Relaxed surfaces of FeGe2 (I4/mcm)

Miller indices refer to the conventional cell with roughly a = 5.9 Å, c = 4.9 Å. A slab's termination, or an adsorbate's site, needn't be the most stable one. Unless it was free, the lattice is the bulk crystal's, which may come from another functional.

A (001) slab (8 Fe and 16 Ge atoms), relaxed in RPBE:
24
Lattice="5.971 0 0 0 5.971 0 0 0 24.1035" pbc="T T F"
Fe 0 0 7.425
Ge 2.028 1.002 8.289
Ge 4.969 2.028 8.289
Ge 1.002 3.943 8.289
Ge 3.943 4.969 8.289
Fe 2.985 2.985 9.405
Fe 0 0 9.751
Ge 3.91 0.922 10.725
Ge 0.922 2.061 10.725
Ge 5.049 3.91 10.725
Ge 2.061 5.049 10.725
Fe 2.985 2.985 11.889
Fe 0 0 12.213
Ge 2.064 0.925 13.377
Ge 5.046 2.064 13.377
Ge 0.925 3.907 13.377
Ge 3.907 5.046 13.377
Fe 2.985 2.985 14.352
Fe 0 0 14.698
Ge 3.987 0.957 15.813
Ge 0.957 1.984 15.813
Ge 5.013 3.987 15.813
Ge 1.984 5.013 15.813
Fe 2.985 2.985 16.678

A (001) slab with N added as an adsorbate (16 Fe, 32 Ge and 1 N atoms, net moment 0.8 μB), relaxed in RPBE with the first 26 atoms held:
49
Lattice="5.971 5.971 0 -5.971 5.971 0 0 0 24.1035" pbc="T T F"
Fe 0 0 6.175
Fe 0 5.971 6.175
Ge -1.002 2.028 7.039
Ge 1.002 3.943 7.039
Ge -2.028 4.969 7.039
Ge 3.943 4.969 7.039
Ge -3.943 6.973 7.039
Ge 2.028 6.973 7.039
Ge -1.002 7.999 7.039
Ge 1.002 9.914 7.039
Fe -2.985 2.985 8.155
Fe 2.985 2.985 8.155
Fe 0 0 8.501
Fe 0 5.971 8.501
Ge 0.922 2.061 9.475
Ge -0.922 3.91 9.475
Ge -3.91 5.049 9.475
Ge 2.061 5.049 9.475
Ge -2.061 6.893 9.475
Ge 3.91 6.893 9.475
Ge 0.922 8.032 9.475
Ge -0.922 9.881 9.475
Fe -2.985 2.985 10.639
Fe 2.985 2.985 10.639
Fe 0 0 10.963
Fe 0 5.971 10.963
Ge -0.92 2.073 12.08
Ge 0.953 3.907 12.056
Ge 3.912 5.031 12.106
Ge -2.068 5.052 12.1
Ge -3.915 6.905 12.087
Ge 2.066 6.913 12.107
Ge 0.938 9.879 12.117
Ge -0.924 8.029 12.161
Fe 2.972 2.98 13.109
Fe -2.956 3 13.168
Fe -0.01 5.97 13.423
Fe 5.937 5.983 13.45
Ge -3.98 5.027 14.493
Ge 1.995 5.009 14.546
Ge 3.878 6.893 14.475
Ge 0.981 1.953 14.558
Ge -0.754 3.967 14.566
Ge -2.013 6.897 14.568
Ge 0.913 7.924 14.555
Ge -0.955 9.952 14.563
Fe -2.973 8.948 15.431
Fe 2.966 8.955 15.456
N -1.648 3.636 16.204

A (001) slab with N added as an adsorbate (16 Fe, 32 Ge and 1 N atoms, net moment 3.2 μB), relaxed in RPBE with the first 26 atoms held:
49
Lattice="5.971 5.971 0 -5.971 5.971 0 0 0 24.1035" pbc="T T F"
Fe 0 0 6.175
Fe 0 5.971 6.175
Ge -1.002 2.028 7.039
Ge 1.002 3.943 7.039
Ge -2.028 4.969 7.039
Ge 3.943 4.969 7.039
Ge -3.943 6.973 7.039
Ge 2.028 6.973 7.039
Ge -1.002 7.999 7.039
Ge 1.002 9.914 7.039
Fe -2.985 2.985 8.155
Fe 2.985 2.985 8.155
Fe 0 0 8.501
Fe 0 5.971 8.501
Ge 0.922 2.061 9.475
Ge -0.922 3.91 9.475
Ge -3.91 5.049 9.475
Ge 2.061 5.049 9.475
Ge -2.061 6.893 9.475
Ge 3.91 6.893 9.475
Ge 0.922 8.032 9.475
Ge -0.922 9.881 9.475
Fe -2.985 2.985 10.639
Fe 2.985 2.985 10.639
Fe 0 0 10.963
Fe 0 5.971 10.963
Ge -0.936 2.063 12.122
Ge 0.918 3.899 12.144
Ge -2.063 5.035 12.122
Ge 3.9 5.053 12.143
Ge -3.899 6.889 12.145
Ge 2.063 6.907 12.121
Ge -0.917 8.043 12.144
Ge 0.936 9.878 12.121
Fe 2.987 2.986 12.997
Fe -2.985 2.986 13.114
Fe 0 0 13.452
Fe 0 5.971 13.453
Ge 1.05 2.029 14.561
Ge -0.968 4.004 14.576
Ge 2.029 4.923 14.558
Ge -4.004 5.002 14.576
Ge 4.006 6.942 14.577
Ge -2.03 7.018 14.559
Ge 0.971 7.937 14.577
Ge -1.044 9.911 14.556
Fe -2.985 2.986 15.456
Fe -2.982 8.958 15.629
N -2.976 8.962 17.17

A (001) slab (16 Fe and 32 Ge atoms), relaxed in RPBE with the first 26 atoms held:
48
Lattice="5.971 5.971 0 -5.971 5.971 0 0 0 24.1035" pbc="T T F"
Fe 0 0 6.175
Fe 0 5.971 6.175
Ge -1.002 2.028 7.039
Ge 1.002 3.943 7.039
Ge -2.028 4.969 7.039
Ge 3.943 4.969 7.039
Ge -3.943 6.973 7.039
Ge 2.028 6.973 7.039
Ge -1.002 7.999 7.039
Ge 1.002 9.914 7.039
Fe -2.985 2.985 8.155
Fe 2.985 2.985 8.155
Fe 0 0 8.501
Fe 0 5.971 8.501
Ge 0.922 2.061 9.475
Ge -0.922 3.91 9.475
Ge -3.91 5.049 9.475
Ge 2.061 5.049 9.475
Ge -2.061 6.893 9.475
Ge 3.91 6.893 9.475
Ge 0.922 8.032 9.475
Ge -0.922 9.881 9.475
Fe -2.985 2.985 10.639
Fe 2.985 2.985 10.639
Fe 0 0 10.963
Fe 0 5.971 10.963
Ge -0.925 2.065 12.119
Ge 0.927 3.909 12.117
Ge -2.065 5.045 12.119
Ge 3.91 5.043 12.117
Ge -3.908 6.897 12.117
Ge 2.066 6.895 12.12
Ge -0.927 8.032 12.117
Ge 0.926 9.877 12.12
Fe -2.985 2.984 13.102
Fe 2.985 2.985 13.103
Fe 0 5.969 13.45
Fe 0 11.939 13.45
Ge 0.961 1.976 14.564
Ge -0.966 3.992 14.561
Ge -3.992 5.004 14.561
Ge 1.98 5.008 14.567
Ge -1.98 6.931 14.563
Ge 3.995 6.934 14.557
Ge 0.965 7.946 14.558
Ge -0.963 9.96 14.568
Fe -2.988 8.953 15.43
Fe 2.985 8.951 15.429
